Relaxed surfaces of S2Ta (P63/mmc)

Miller indices refer to the conventional cell with roughly a = 3.3 Å, c = 12.8 Å. A slab's termination, or an adsorbate's site, needn't be the most stable one. Unless it was free, the lattice is the bulk crystal's, which may come from another functional.

A (0001) slab (4 S and 2 Ta atoms, net moment 1.3 μB), relaxed in r2SCAN:
6
Lattice="3.3408 0 0 -1.6704 2.8932 0 0 0 24.3719" pbc="T T F"
S 1.67 0.964 7.456
Ta 0 0 9.009
S 1.67 0.964 10.557
S 0 1.929 13.815
Ta 0 0 15.363
S 0 1.929 16.916

A (10-12) slab (40 S and 20 Ta atoms, net moment 1.5 μB), relaxed in r2SCAN with the first 18 atoms held:
60
Lattice="6.6816 0 0 0 13.9861 0 0 0 28.0699" pbc="T T F"
S 0 11.481 11.84
S 3.341 11.481 11.84
S 0 4.088 12.718
S 3.341 4.088 12.718
S 0 0.322 13.125
S 3.341 0.322 13.125
S 0 6.916 14.003
S 3.341 6.916 14.003
Ta 1.67 5.103 14.238
Ta 5.011 5.103 14.238
Ta 0 12.096 14.238
Ta 3.341 12.096 14.238
S 1.67 10.284 14.474
S 5.011 10.284 14.474
S 1.67 2.892 15.352
S 5.011 2.892 15.352
S 1.67 13.111 15.759
S 5.011 13.111 15.759
S 1.67 1.275 7.365
S 5.012 1.275 7.365
S 0.003 6.285 7.529
S 3.343 8.055 7.713
Ta 0 0.541 8.936
Ta 3.34 0.544 8.936
S 0.003 9.347 8.886
Ta 1.454 7.483 8.965
Ta 5.232 7.483 8.965
S 1.672 12.676 9.215
S 5.009 12.676 9.214
S 1.713 5.295 10.08
S 4.971 5.294 10.074
S 1.67 1.526 10.526
S 5.012 1.527 10.525
S 1.712 8.098 11.343
S 4.972 8.104 11.34
Ta 3.349 6.292 11.617
Ta 6.677 6.301 11.593
Ta 1.669 13.274 11.648
Ta 5.012 13.276 11.647
S 5.013 5.704 16.631
S 1.668 5.752 16.613
Ta 1.672 10.904 16.838
Ta 5.01 10.904 16.841
Ta 0.06 3.916 16.864
Ta 3.277 3.918 16.864
S 3.341 9.012 17.047
S 6.681 9.013 17.046
S 3.382 1.62 18.037
S 6.645 1.619 18.038
S 0 11.952 18.431
S 3.34 11.952 18.432
Ta 1.672 2.928 19.088
Ta 3.343 9.772 19.232
Ta 6.679 9.772 19.231
S 3.378 4.595 19.366
S 6.649 4.594 19.367
Ta 5.013 2.761 19.465
S 1.67 9.076 20.679
S 5.011 9.078 20.685
S 5.009 1.863 21.44
